Relaxed surfaces of Zr2AlZn3 (R-3m)

Miller indices refer to the conventional cell with roughly a = 5.2 Å, c = 12.7 Å. A slab's termination, or an adsorbate's site, needn't be the most stable one. Unless it was free, the lattice is the bulk crystal's, which may come from another functional.

A (11-23) slab (10 Al, 30 Zn and 20 Zr atoms, net moment 1.8 μB), relaxed in r2SCAN+rVV10:
60
Lattice="8.9638 0 0 -2.9879 10.0444 0 0 0 26.0886" pbc="T T F"
Zn 5.894 5.847 7.798
Zr 2.987 2.249 8.459
Zr 1.511 7.301 8.462
Al -1.543 7.73 8.547
Zn 5.335 0.229 8.616
Al -0.093 2.638 8.639
Zn -0.808 5.174 8.603
Zn 3.705 5.172 8.571
Zn 0.675 0.206 8.724
Zr 5.898 3.121 8.925
Zr 4.44 8.165 8.928
Zn 1.469 4.524 9.643
Zn 0.004 9.547 9.658
Zr 7.432 0.892 10.582
Zr 5.933 5.924 10.643
Al 4.476 1.342 10.847
Zn -0.757 3.842 10.836
Zn 3.723 3.862 10.837
Al 2.974 6.358 10.822
Zn -2.238 8.839 10.839
Zn 2.219 8.875 10.841
Zr 0.007 6.807 11.02
Zr 1.522 1.799 11.057
Zn 4.478 8.204 11.95
Zn 5.974 3.178 11.957
Zr 1.498 4.586 12.787
Zr -0.002 9.616 12.785
Al 0 0 13.044
Zn 3.736 2.515 13.049
Zn 8.215 2.508 13.033
Al -1.494 5.022 13.044
Zn 2.24 7.529 13.04
Zn -2.24 7.537 13.056
Zr 5.978 0.428 13.304
Zr 4.478 5.459 13.302
Zn 1.498 1.84 14.139
Zn 0.002 6.866 14.132
Zr 4.454 8.245 15.032
Zr 5.969 3.238 15.069
Zn 3.757 1.17 15.248
Zn 8.214 1.205 15.249
Al 1.5 8.702 15.242
Al 3.002 3.686 15.267
Zn 2.253 6.182 15.252
Zn 6.733 6.203 15.253
Zr 0.043 4.12 15.445
Zr -1.456 9.152 15.507
Zn 5.972 0.497 16.43
Zn 4.507 5.52 16.445
Zr 1.536 1.879 17.161
Zr 0.078 6.923 17.164
Al 6.069 7.407 17.449
Zn 5.301 9.839 17.364
Al 7.518 2.314 17.542
Zn 2.271 4.872 17.518
Zn 6.784 4.87 17.485
Zn 0.641 9.816 17.472
Zr 4.465 2.744 17.627
Zr 2.989 7.795 17.63
Zn 0.081 4.197 18.29

A (01-15) slab (10 Al, 30 Zn and 20 Zr atoms, net moment 0.2 μB), relaxed in r2SCAN+rVV10:
60
Lattice="5.1753 0 0 0 17.2424 0 0 0 26.1883" pbc="T T F"
Zn 0 14.892 7.818
Al 0 0.039 8.55
Zr 2.588 1.579 8.469
Zr 0 10.175 8.472
Al 2.588 8.544 8.571
Zn 1.288 12.951 8.636
Zn 3.887 12.951 8.636
Zn 1.331 4.396 8.728
Zn 3.844 4.396 8.728
Zr 2.588 15.758 8.938
Zr 0 7.149 9.008
Zn 0 2.384 9.679
Zn 2.588 10.988 9.661
Zr 2.588 6.36 10.61
Zr 0 14.965 10.657
Zn 1.287 0.44 10.86
Zn 3.888 0.44 10.86
Al 0 4.781 10.905
Zn 1.307 9.071 10.865
Zn 3.868 9.071 10.865
Al 2.588 13.374 10.852
Zr 2.588 3.178 11.11
Zr 0 11.774 11.101
Zn 0 7.128 12.022
Zn 2.588 15.735 11.997
Zr 0 2.397 12.795
Zr 2.588 11.012 12.814
Al 2.588 0.855 13.094
Zn 1.298 5.18 13.107
Zn 3.878 5.18 13.107
Al 0 9.476 13.094
Zn 1.298 13.771 13.081
Zn 3.878 13.771 13.081
Zr 2.588 7.94 13.374
Zr 0 16.554 13.393
Zn 2.588 3.217 14.191
Zn 0 11.824 14.167
Zr 0 7.178 15.088
Zr 2.588 15.774 15.078
Zn 1.287 1.269 15.328
Zn 3.888 1.269 15.328
Al 2.588 5.577 15.336
Zn 1.307 9.881 15.324
Zn 3.868 9.881 15.324
Al 0 14.171 15.283
Zr 0 3.986 15.531
Zr 2.588 12.591 15.578
Zn 2.588 7.963 16.527
Zn 0 16.567 16.509
Zr 2.588 3.193 17.25
Zr 0 11.803 17.18
Zn 1.331 14.555 17.46
Zn 3.844 14.555 17.46
Al 0 1.67 17.638
Zn 1.288 6.001 17.553
Zn 3.887 6.001 17.553
Al 2.588 10.407 17.617
Zr 2.588 0.13 17.719
Zr 0 8.777 17.716
Zn 0 4.06 18.37

A (10-11) slab (6 Al, 18 Zn and 12 Zr atoms), relaxed in r2SCAN+rVV10 with the first 12 atoms held:
36
Lattice="5.1753 0 0 0 9.1123 0 0 0 26.1253" pbc="T T F"
Zr 0 1.482 11.734
Zr 2.588 6.038 11.734
Zn 0 4.483 12.274
Zn 2.588 9.039 12.274
Zr 2.588 2.927 12.814
Zr 0 7.483 12.814
Zn 1.294 0.661 14.391
Zn 3.881 0.661 14.391
Al 0 2.939 14.391
Zn 1.294 5.217 14.391
Zn 3.881 5.217 14.391
Al 2.588 7.495 14.391
Zr 0 4.534 7.639
Zr 2.588 9.09 7.639
Zn 2.588 2.985 7.905
Zn 0 7.541 7.905
Zr 0 1.458 8.621
Zr 2.588 6.014 8.621
Al 2.588 1.471 10.156
Zn 1.302 3.744 10.16
Zn 3.874 3.744 10.16
Al 0 6.027 10.156
Zn 1.286 8.3 10.16
Zn 3.889 8.3 10.16
Zr 2.588 2.951 16
Zr 0 7.507 16
Zn 0 1.368 16.456
Zn 2.588 5.925 16.456
Zr 0 4.414 17.127
Zr 2.588 8.97 17.127
Zn 1.298 2.144 18.517
Zn 3.878 2.144 18.517
Zn 1.29 6.7 18.517
Zn 3.885 6.7 18.517
Al 2.588 4.445 18.598
Al 0 9.002 18.598

A (11-20) slab (8 Al, 24 Zn and 16 Zr atoms), relaxed in r2SCAN+rVV10:
48
Lattice="8.9638 0 0 -2.9879 8.6085 0 0 0 25.3505" pbc="T T F"
Zn -0.537 2.092 7.641
Zn 3.526 2.213 7.64
Zr 1.461 0.512 8.847
Zn 5.976 2.152 8.754
Zr 1.528 3.792 8.847
Al -1.437 4.307 8.771
Al 1.438 8.606 8.771
Zr 4.504 4.739 8.888
Zr 4.461 8.174 8.888
Zn 0 6.456 8.962
Zn 2.311 6.445 9.928
Zn 6.654 6.467 9.929
Zn 3.767 2.126 10.184
Zn 8.185 2.178 10.184
Zr 5.988 0.498 11.352
Zn 1.494 2.152 11.397
Zr 5.964 3.806 11.352
Al 2.983 4.309 11.395
Zr 0.02 4.78 11.394
Zn 4.482 6.456 11.369
Zr -0.02 8.133 11.394
Al -2.983 8.604 11.395
Zn -2.226 6.437 12.606
Zn 2.226 6.476 12.605
Zn -0.732 2.133 12.745
Zn 3.72 2.172 12.745
Al 4.477 0.004 13.955
Zr 1.514 0.476 13.956
Zn 5.976 2.152 13.982
Zr 1.474 3.828 13.956
Al -1.489 4.3 13.955
Zr 4.494 4.802 13.999
Zn 0 6.456 13.954
Zr 4.47 8.111 13.999
Zn 2.272 6.431 15.167
Zn 6.691 6.482 15.167
Zn 3.804 2.141 15.422
Zn 8.147 2.163 15.422
Zn 1.494 2.152 16.388
Zr 5.997 0.435 16.463
Zr 5.954 3.87 16.462
Zr -0.034 4.816 16.503
Zr 0.033 8.097 16.503
Al 0.056 0.002 16.579
Al 2.931 4.302 16.579
Zn 4.481 6.456 16.596
Zn -2.032 6.395 17.71
Zn 2.031 6.517 17.71

A (01-15) slab (10 Al, 30 Zn and 20 Zr atoms), relaxed in r2SCAN+rVV10 with the first 22 atoms held:
60
Lattice="5.1753 0 0 0 17.2424 0 0 0 25.3776" pbc="T T F"
Zn 0 2.369 11.165
Zn 2.588 10.99 11.165
Zr 2.588 6.285 11.975
Zr 0 14.906 11.975
Zn 1.294 0.427 12.283
Zn 3.881 0.427 12.283
Al 0 4.738 12.283
Zn 1.294 9.048 12.283
Zn 3.881 9.048 12.283
Al 2.588 13.359 12.283
Zr 2.588 3.191 12.592
Zr 0 11.812 12.592
Zn 0 7.107 13.402
Zn 2.588 15.728 13.402
Zr 0 2.401 14.213
Zr 2.588 11.022 14.213
Al 2.588 0.855 14.521
Zn 1.294 5.165 14.521
Zn 3.881 5.165 14.521
Al 0 9.476 14.521
Zn 1.294 13.786 14.521
Zn 3.881 13.786 14.521
Zr 0 5.411 7.661
Zr 2.588 14.032 7.661
Al 2.588 3.793 7.755
Al 0 12.414 7.755
Zn 1.258 8.24 7.897
Zn 3.917 8.24 7.897
Zn 1.329 16.861 7.897
Zn 3.846 16.861 7.897
Zr 0 2.395 8.176
Zr 2.588 11.016 8.176
Zn 2.588 6.215 8.835
Zn 0 14.836 8.835
Zr 2.588 1.591 9.769
Zr 0 10.213 9.769
Al 0 0.015 10.07
Zn 1.309 4.31 10.059
Zn 3.867 4.31 10.059
Al 2.588 8.636 10.07
Zn 1.279 12.931 10.059
Zn 3.896 12.931 10.059
Zr 0 7.046 10.293
Zr 2.588 15.668 10.293
Zr 2.588 7.872 14.715
Zr 0 16.493 14.715
Zn 2.588 3.214 15.689
Zn 0 11.835 15.689
Zr 0 7.09 16.446
Zr 2.588 15.712 16.446
Zn 1.286 1.264 16.732
Zn 3.89 1.264 16.732
Zn 1.302 9.886 16.732
Zn 3.873 9.886 16.732
Al 2.588 5.566 16.824
Al 0 14.187 16.824
Zr 0 4.017 16.906
Zr 2.588 12.638 16.906
Zn 2.588 7.951 17.565
Zn 0 16.572 17.565

A (11-23) slab (10 Al, 30 Zn and 20 Zr atoms), relaxed in r2SCAN+rVV10 with the first 22 atoms held:
60
Lattice="8.9638 0 0 -2.9879 10.0444 0 0 0 25.24" pbc="T T F"
Zn 3.735 1.178 10.827
Zn 8.217 1.178 10.827
Al 2.988 3.689 10.827
Zn 2.241 6.2 10.827
Zn 6.723 6.2 10.827
Al 1.494 8.711 10.827
Zr 0 4.122 11.087
Zr -1.494 9.144 11.087
Zn 5.976 0.511 11.935
Zn 4.482 5.533 11.935
Zr 1.494 1.923 12.784
Zr 0 6.945 12.784
Al 7.47 2.356 13.044
Zn 2.241 4.867 13.044
Zn 6.723 4.867 13.044
Al 5.976 7.378 13.044
Zn 0.747 9.889 13.044
Zn 5.229 9.889 13.044
Zr 4.482 2.789 13.305
Zr 2.988 7.811 13.305
Zn 0 4.2 14.153
Zn -1.494 9.222 14.153
Zn 5.894 3.169 7.811
Zn 4.4 8.191 7.811
Zr 1.491 4.601 8.469
Zr -0.003 9.624 8.469
Al 8.916 0.021 8.579
Zn 3.698 2.504 8.571
Zn 8.161 2.533 8.642
Al 7.422 5.043 8.579
Zn 2.204 7.526 8.571
Zn 6.667 7.555 8.642
Zr 5.923 0.451 8.903
Zr 4.429 5.473 8.903
Zn 1.478 1.849 9.665
Zn -0.016 6.871 9.665
Zr 5.936 3.257 10.645
Zr 4.442 8.279 10.645
Zr 5.959 0.56 15.055
Zr 4.465 5.582 15.055
Al 2.999 1.019 15.247
Zn 2.257 3.523 15.248
Zn 6.716 3.549 15.246
Al 1.505 6.041 15.247
Zn 0.763 8.545 15.248
Zn 5.222 8.571 15.246
Zr 0.04 1.463 15.518
Zr -1.454 6.485 15.518
Zn 4.473 2.855 16.451
Zn 2.979 7.878 16.451
Zr 0.044 4.255 17.133
Zr -1.45 9.277 17.133
Zn 6.787 2.172 17.41
Zn 5.293 7.194 17.41
Zn 2.126 2.132 17.478
Al 6.041 4.721 17.486
Zn 0.632 7.154 17.478
Al 4.547 9.743 17.486
Zr 4.465 0.09 17.629
Zr 2.972 5.112 17.629

A (02-21) slab (12 Al, 36 Zn and 24 Zr atoms, net moment 4.7 μB), relaxed in r2SCAN+rVV10:
72
Lattice="9.1123 0 0 2.9392 9.9244 0 0 0 28.2477" pbc="T T F"
Al 4.517 1.356 7.69
Zr 2.995 9.896 8.437
Zr 1.54 4.951 8.453
Zn 2.297 2.018 8.575
Zn 6.785 2.041 8.598
Zn 3.845 6.955 8.592
Zn 8.987 9.479 8.6
Zn 7.535 4.566 8.705
Zn 8.239 6.95 8.704
Zr 4.559 4.051 8.937
Zr 6.026 9.001 8.929
Al 9.122 2.688 9.623
Al 10.596 7.663 9.628
Zr 5.994 6.32 10.527
Zr 4.511 1.363 10.626
Zn 1.533 0.891 10.817
Zn 2.28 3.374 10.826
Zn 6.84 3.355 10.845
Zn 3.013 5.861 10.833
Zn 3.734 8.334 10.824
Zn 8.319 8.344 10.842
Zr 7.665 0.429 11.007
Zr 9.156 5.384 11.042
Al 4.556 4.057 11.948
Al 6.019 9.002 11.937
Zr 9.11 2.706 12.742
Zr 10.566 7.66 12.751
Zn 6.11 2.243 13.044
Zn 2.275 4.727 13.032
Zn 6.842 4.72 13.029
Zn 7.572 7.198 13.026
Zn 3.733 9.685 13.016
Zn 8.309 9.682 13.041
Zr 3.1 1.778 13.297
Zr 4.566 6.745 13.287
Al 7.643 0.435 14.124
Al 9.112 5.397 14.124
Zr 4.547 4.05 14.961
Zr 6.012 9.017 14.95
Zn 0.803 1.113 15.206
Zn 5.38 1.11 15.232
Zn 1.54 3.597 15.222
Zn 2.27 6.075 15.219
Zn 6.838 6.068 15.216
Zn 3.003 8.552 15.204
Zr 7.659 3.135 15.497
Zr 9.115 8.089 15.506
Al 3.094 1.793 16.311
Al 4.556 6.738 16.3
Zr 7.621 0.442 17.24
Zr 9.068 5.411 17.205
Zn 0.794 2.451 17.406
Zn 5.379 2.46 17.424
Zn 6.099 4.934 17.415
Zn 2.272 7.44 17.402
Zn 6.833 7.421 17.422
Zn 7.579 9.904 17.431
Zr 4.601 9.432 17.621
Zr 3.118 4.475 17.721
Al 7.629 3.132 18.62
Al 9.102 8.106 18.625
Zr 3.086 1.794 19.319
Zr 4.553 6.743 19.311
Zn 9.985 3.845 19.543
Zn 10.69 6.229 19.543
Zn 9.237 1.316 19.648
Zn 11.44 8.754 19.65
Zn 5.267 3.84 19.656
Zn 6.816 8.777 19.673
Zr 6.117 0.899 19.811
Zr 7.572 5.843 19.794
Al 4.596 9.439 20.558

A (10-14) slab (8 Al, 24 Zn and 16 Zr atoms), relaxed in r2SCAN+rVV10 with the first 24 atoms held:
48
Lattice="5.1753 0 0 0 14.7292 0 0 0 24.1947" pbc="T T F"
Zn 1.294 1.773 10.146
Zn 3.881 1.773 10.146
Zr 0 4.554 10.119
Zn 1.294 9.137 10.146
Zn 3.881 9.137 10.146
Zr 0 11.918 10.119
Zr 2.588 6.357 10.173
Zr 2.588 13.721 10.173
Zn 2.588 3.591 11.456
Al 0 7.273 11.456
Zn 2.588 10.956 11.456
Al 0 14.638 11.456
Zr 2.588 0.826 12.739
Zr 2.588 8.19 12.739
Zr 0 2.629 12.792
Zn 1.294 5.41 12.766
Zn 3.881 5.41 12.766
Zr 0 9.993 12.792
Zn 1.294 12.774 12.766
Zn 3.881 12.774 12.766
Al 2.588 3.546 14.075
Zn 0 7.228 14.075
Al 2.588 10.91 14.075
Zn 0 14.593 14.075
Zr 2.588 0.862 7.647
Zn 1.291 5.539 7.595
Zn 3.884 5.539 7.595
Zr 2.588 8.226 7.647
Zn 1.291 12.904 7.595
Zn 3.884 12.904 7.595
Zr 0 2.771 7.658
Zr 0 10.135 7.658
Zn 0 0.029 8.722
Zn 0 7.394 8.722
Al 2.588 3.618 8.759
Al 2.588 10.982 8.759
Zn 1.294 1.661 15.427
Zn 3.881 1.661 15.427
Zr 0 4.467 15.376
Zr 2.588 6.299 15.409
Zn 1.294 9.026 15.427
Zn 3.881 9.026 15.427
Zr 0 11.832 15.376
Zr 2.588 13.664 15.409
Zn 2.588 3.716 16.639
Al 0 7.041 16.613
Zn 2.588 11.081 16.639
Al 0 14.406 16.613

A (11-20) slab (8 Al, 24 Zn and 16 Zr atoms), relaxed in r2SCAN+rVV10 with the first 24 atoms held:
48
Lattice="8.9638 0 0 -2.9879 8.6085 0 0 0 24.0567" pbc="T T F"
Zn -0.747 2.152 10.088
Zn 3.735 2.152 10.088
Zn -2.241 6.456 10.088
Zn 2.241 6.456 10.088
Al 4.482 0 11.381
Zr 1.494 0.505 11.381
Zn 5.976 2.152 11.381
Zr 1.494 3.799 11.381
Al -1.494 4.304 11.381
Zr 4.482 4.809 11.381
Zn 0 6.456 11.381
Zr 4.482 8.103 11.381
Zn -0.747 2.152 12.675
Zn 3.735 2.152 12.675
Zn -2.241 6.456 12.675
Zn 2.241 6.456 12.675
Al 0 0 13.969
Zr 5.976 0.505 13.969
Zn 1.494 2.152 13.969
Zr 5.976 3.799 13.969
Al 2.988 4.304 13.969
Zr 0 4.809 13.969
Zn 4.482 6.456 13.969
Zr 0 8.103 13.969
Zn 3.975 2.039 7.568
Zn 7.977 2.265 7.568
Zn -2.001 6.344 7.568
Zn 2.001 6.569 7.568
Al 0 0 8.703
Al 2.988 4.304 8.703
Zr 5.967 0.488 8.796
Zn 1.494 2.152 8.783
Zr 5.985 3.816 8.796
Zr -0.009 4.793 8.796
Zn 4.482 6.456 8.783
Zr 0.009 8.12 8.796
Zn -0.698 2.143 15.383
Zn 3.686 2.161 15.383
Zn 2.29 6.447 15.383
Zn 6.674 6.465 15.383
Zr 1.535 0.463 16.412
Zr 1.453 3.841 16.412
Zr 4.523 4.767 16.412
Zr 4.441 8.146 16.412
Zn 5.976 2.152 16.487
Zn 0 6.456 16.487
Al 4.482 0 16.584
Al -1.494 4.304 16.584

A (0001) slab (4 Al, 12 Zn and 8 Zr atoms, net moment 1.1 μB), relaxed in r2SCAN+rVV10 with the first 12 atoms held:
24
Lattice="5.1753 0 0 -2.5876 4.4819 0 0 0 30.5701" pbc="T T F"
Zn 0 1.494 11.804
Zn -1.294 3.735 11.804
Zn 1.294 3.735 11.804
Zr 2.588 1.494 13.451
Al 0 2.988 13.956
Zr 0 0 14.462
Zn 2.588 0 16.109
Zn -1.294 2.241 16.109
Zn 1.294 2.241 16.109
Zr 0 0 17.755
Al 2.588 1.494 18.261
Zr 0 2.988 18.766
Zn 1.289 0.744 7.551
Zn 3.886 0.744 7.551
Zn 2.588 2.993 7.551
Zr 0 2.988 9.062
Al 0 0 9.693
Zr 2.588 1.494 10.13
Zn 1.285 0.742 20.423
Zn 3.89 0.742 20.423
Zn 2.588 2.998 20.423
Zr 0 2.988 22.016
Al 0 0 22.719
Zr 2.588 1.494 22.95

A (02-21) slab (6 Al, 18 Zn and 12 Zr atoms, net moment 2.4 μB), relaxed in r2SCAN+rVV10 with the first 12 atoms held:
36
Lattice="5.1753 0 0 -2.5876 8.7372 0 0 0 27.4253" pbc="T T F"
Al 0 3.219 11.916
Zr 0 7.958 12.738
Zn 0 0.843 13.02
Zn -1.294 5.212 13.02
Zn 1.294 5.212 13.02
Zr 2.588 2.466 13.301
Al 2.588 7.204 14.124
Zr 0 3.206 14.946
Zn 1.294 0.46 15.228
Zn 3.881 0.46 15.228
Zn 2.588 4.829 15.228
Zr 0 6.451 15.509
Al 2.588 3.94 7.691
Zr 0 0.034 8.419
Zn 2.589 1.616 8.557
Zn -1.314 5.935 8.616
Zn 1.315 5.935 8.616
Zr 0.001 3.237 8.906
Al 0 7.967 9.621
Zr 2.588 3.943 10.609
Zn 1.293 1.218 10.804
Zn 3.884 1.218 10.804
Zn 0 5.611 10.826
Zr 2.588 7.243 11.031
Al 2.588 2.457 16.31
Zr 2.587 7.173 17.227
Zn 2.587 0.06 17.4
Zn -1.287 4.444 17.415
Zn 1.286 4.444 17.416
Zr 0 1.722 17.719
Al 0 6.401 18.629
Zr 2.586 2.468 19.295
Zn -1.326 8.481 19.569
Zn 1.325 8.482 19.569
Zn -0.001 3.944 19.658
Zr 2.588 5.576 19.795

A (22-43) slab (10 Al, 30 Zn and 20 Zr atoms, net moment 1.5 μB), relaxed in r2SCAN+rVV10 with the first 21 atoms held:
60
Lattice="8.9638 0 0 1.494 8.989 0 0 0 27.3905" pbc="T T F"
Zr 4.482 8.505 11.691
Al 0 0 11.837
Zr 5.976 0.484 11.982
Zn 1.494 2.061 12.456
Zn 2.241 6.556 12.456
Zn 6.723 6.556 12.456
Zr 5.976 3.638 12.93
Al 2.988 4.122 13.076
Zr 8.964 4.606 13.221
Zn 3.735 1.689 13.695
Zn 8.217 1.689 13.695
Zn 4.482 6.183 13.695
Zr 8.964 7.76 14.169
Al 5.976 8.244 14.315
Zr 2.988 8.728 14.46
Zn 5.976 1.316 14.934
Zn 2.241 5.811 14.934
Zn 6.723 5.811 14.934
Zr 1.494 2.893 15.408
Al 7.47 3.377 15.554
Zr 4.482 3.861 15.699
Zn 1.466 3.638 7.757
Zr 5.97 5.076 8.147
Al 3.013 5.631 8.074
Zr 8.972 6.052 8.404
Zn 8.229 3.164 8.716
Zn 3.689 3.191 8.794
Zn 4.472 7.609 8.855
Zr 7.429 0.319 9.307
Al 4.414 0.73 9.349
Zr 1.481 1.224 9.519
Zn 6.771 7.33 9.842
Zn 5.966 2.77 9.944
Zn 2.181 7.359 9.861
Zr 1.46 4.413 10.516
Al 7.462 4.863 10.622
Zr 4.509 5.318 10.727
Zn 3.734 2.408 11.244
Zn 8.219 2.431 11.221
Zn 8.956 6.943 11.227
Zn 8.221 0.948 16.173
Zn 3.728 0.974 16.162
Zn 8.966 5.421 16.177
Zr 4.449 6.998 16.681
Al 1.481 7.496 16.773
Zr 7.493 7.975 16.931
Zn 2.271 5.04 17.337
Zn 6.693 5.091 17.341
Zn 1.486 0.593 17.449
Zr 5.999 2.159 17.902
Al 3.025 2.614 18.124
Zr 8.964 3.083 18.178
Zn 3.821 0.114 18.543
Zn 8.078 0.14 18.659
Zn 4.507 4.701 18.669
Zr 9.039 6.237 19.078
Al 6.05 6.77 19.268
Zr 2.986 7.27 19.293
Zn 6.954 4.353 19.775
Zn 2.128 4.508 19.804

A (01-12) slab (6 Al, 18 Zn and 12 Zr atoms, net moment 1.3 μB), relaxed in r2SCAN+rVV10:
36
Lattice="5.1753 0 0 0 10.4794 0 0 0 26.0453" pbc="T T F"
Zn 1.344 9.148 7.649
Zn 3.831 9.148 7.649
Zr 2.588 1.366 8.525
Zr 2.588 6.575 8.506
Al 0 0.118 9.283
Al 0 5.18 9.296
Zn 0 7.812 9.328
Zn 0 2.692 9.371
Zr 2.588 3.988 10.274
Zr 2.588 9.217 10.258
Zn 1.3 1.358 11.177
Zn 3.875 1.358 11.177
Zn 1.288 6.564 11.184
Zn 3.887 6.564 11.184
Zr 0 3.961 12.14
Zr 0 9.199 12.079
Zn 2.588 0.059 13.008
Al 2.588 2.684 13.023
Zn 2.588 5.308 13.037
Al 2.588 7.924 13.023
Zr 0 1.407 13.905
Zr 0 6.648 13.966
Zn 1.3 4.01 14.869
Zn 3.875 4.01 14.869
Zn 1.288 9.283 14.862
Zn 3.887 9.283 14.862
Zr 2.588 1.38 15.772
Zr 2.588 6.63 15.788
Al 0 0.188 16.749
Zn 0 2.676 16.674
Zn 0 8.035 16.717
Al 0 5.25 16.763
Zr 2.588 4.002 17.521
Zr 2.588 9.272 17.539
Zn 1.344 6.699 18.396
Zn 3.831 6.699 18.396

A (22-43) slab (10 Al, 30 Zn and 20 Zr atoms, net moment 0.9 μB), relaxed in r2SCAN+rVV10 with the first 24 atoms held:
60
Lattice="8.9638 0 0 1.494 8.989 0 0 0 26.9164" pbc="T T F"
Zn 5.976 1.316 11.217
Zn 2.241 5.811 11.217
Zn 6.723 5.811 11.217
Zr 1.494 2.893 11.691
Al 7.47 3.377 11.837
Zr 4.482 3.861 11.982
Zn 3.735 0.944 12.456
Zn 8.217 0.944 12.456
Zn 8.964 5.438 12.456
Zr 4.482 7.015 12.93
Al 1.494 7.499 13.076
Zr 7.47 7.983 13.221
Zn 1.494 0.571 13.695
Zn 2.241 5.066 13.695
Zn 6.723 5.066 13.695
Zr 5.976 2.148 14.169
Al 2.988 2.632 14.315
Zr 8.964 3.116 14.46
Zn 3.735 0.199 14.934
Zn 8.217 0.199 14.934
Zn 4.482 4.693 14.934
Zr 8.964 6.271 15.408
Al 5.976 6.754 15.554
Zr 2.988 7.238 15.699
Zn 3.882 2.295 7.613
Zn 8.015 2.487 7.629
Zn 8.922 6.98 7.784
Al 8.943 0.025 8.042
Zr 4.499 8.489 8.106
Zr 5.937 0.509 8.313
Zn 1.482 2.054 8.725
Zn 6.719 6.551 8.715
Zn 2.207 6.611 8.776
Zr 5.971 3.673 9.184
Al 2.965 4.131 9.296
Zr 8.961 4.599 9.489
Zn 4.478 6.164 9.939
Zn 8.239 1.66 10.027
Zn 3.695 1.699 10.063
Zr 8.932 7.782 10.516
Al 5.977 8.241 10.615
Zr 3.001 8.732 10.706
Zn 2.238 4.352 16.138
Zn 6.727 4.324 16.156
Zn 7.471 8.8 16.161
Zr 1.443 1.419 16.637
Al 7.462 1.879 16.759
Zr 4.497 2.358 16.95
Zn 8.959 3.981 17.443
Zn 5.269 8.382 17.508
Zn 9.653 8.403 17.535
Zr 4.494 5.524 17.848
Al 1.566 6.009 18.056
Zr 7.492 6.434 18.083
Zn 2.326 3.528 18.546
Zn 2.984 8.128 18.544
Zn 6.61 3.529 18.635
Zr 5.961 0.685 18.974
Al 2.977 1.148 19.241
Zr 8.987 1.683 19.229

A (02-27) slab (8 Al, 24 Zn and 16 Zr atoms, net moment 0.5 μB), relaxed in r2SCAN+rVV10 with the first 18 atoms held:
48
Lattice="5.1753 0 0 2.5876 13.5452 0 0 0 26.241" pbc="T T F"
Al 2.588 3.46 11.061
Zr 5.175 1.986 11.62
Zn 2.588 5.982 11.773
Zn 3.881 12.754 11.773
Zn 6.469 12.754 11.773
Zr 5.175 9.977 11.925
Al 2.588 8.503 12.485
Zr 5.175 7.028 13.044
Zn 1.294 4.251 13.197
Zn 3.881 4.251 13.197
Zn 2.588 11.024 13.197
Zr 2.588 1.475 13.35
Al 0 0 13.909
Zr 5.175 12.071 14.468
Zn 5.175 2.521 14.621
Zn 3.881 9.294 14.621
Zn 6.469 9.294 14.621
Zr 2.588 6.517 14.774
Zn 3.832 11.136 7.655
Zn 6.518 11.136 7.655
Zn 5.175 4.419 7.8
Zr 2.588 8.374 7.782
Al 5.175 6.891 8.137
Zr 2.588 5.466 8.782
Zn 1.285 2.662 8.945
Zn 3.89 2.662 8.945
Zn 5.175 9.385 8.888
Zr 2.588 13.493 9.117
Al 5.175 11.999 9.664
Zr 2.588 10.479 10.179
Zn 2.588 0.953 10.338
Zn 3.887 7.698 10.349
Zn 6.463 7.698 10.349
Zr 5.175 4.984 10.596
Al 5.175 5.002 15.308
Zr 2.588 3.499 15.874
Zn 1.306 0.782 16.01
Zn 3.869 0.782 16.01
Zn 5.175 7.6 16.128
Zr 2.588 11.557 16.215
Al 5.175 10.135 16.83
Zr 2.588 8.585 17.177
Zn 1.337 5.762 17.362
Zn 3.838 5.762 17.362
Zn 5.175 12.594 17.461
Zr 5.175 2.932 17.582
Al 2.588 1.596 18.258
Zr 5.175 0.111 18.494

A (02-27) slab (8 Al, 24 Zn and 16 Zr atoms, net moment 0.8 μB), relaxed in r2SCAN+rVV10 with the first 18 atoms held:
48
Lattice="5.1753 0 0 2.5876 13.5452 0 0 0 25.8343" pbc="T T F"
Zr 5.175 10.192 10.908
Zn 5.175 0.643 11.061
Zn 3.881 7.416 11.061
Zn 6.469 7.416 11.061
Zr 2.588 4.639 11.213
Al 5.175 3.164 11.773
Zr 2.588 1.69 12.332
Zn 5.175 5.685 12.485
Zn 3.881 12.458 12.485
Zn 6.469 12.458 12.485
Zr 2.588 9.681 12.637
Al 5.175 8.207 13.197
Zr 2.588 6.732 13.756
Zn 1.294 3.955 13.909
Zn 3.881 3.955 13.909
Zn 5.175 10.728 13.909
Zr 5.175 1.178 14.062
Al 5.175 13.249 14.621
Al 2.587 1.586 7.604
Zr 5.175 0.222 8.15
Zn 2.587 4.091 8.343
Zn 3.916 10.97 8.305
Zn 6.434 10.97 8.305
Zr 5.175 8.14 8.528
Al 2.588 6.59 8.858
Zr 5.175 5.187 9.448
Zn 2.587 9.131 9.574
Zn 1.282 2.377 9.687
Zn 3.893 2.377 9.687
Zr 5.175 13.217 9.772
Al 2.588 11.702 10.381
Zr 2.588 11.76 15.121
Zn 2.588 2.2 15.3
Zn 3.871 9.011 15.336
Zn 6.48 9.011 15.336
Zr 5.175 6.279 15.519
Al 2.588 4.735 15.996
Zr 5.176 3.214 16.591
Zn 1.286 0.532 16.813
Zn 3.89 0.532 16.813
Zn 2.588 7.27 16.835
Zr 5.175 11.243 16.92
Al 2.587 9.794 17.547
Zr 5.175 8.259 17.88
Zn 2.588 12.276 17.909
Zn 1.252 5.425 18.107
Zn 3.923 5.425 18.107
Zr 2.588 2.774 18.151
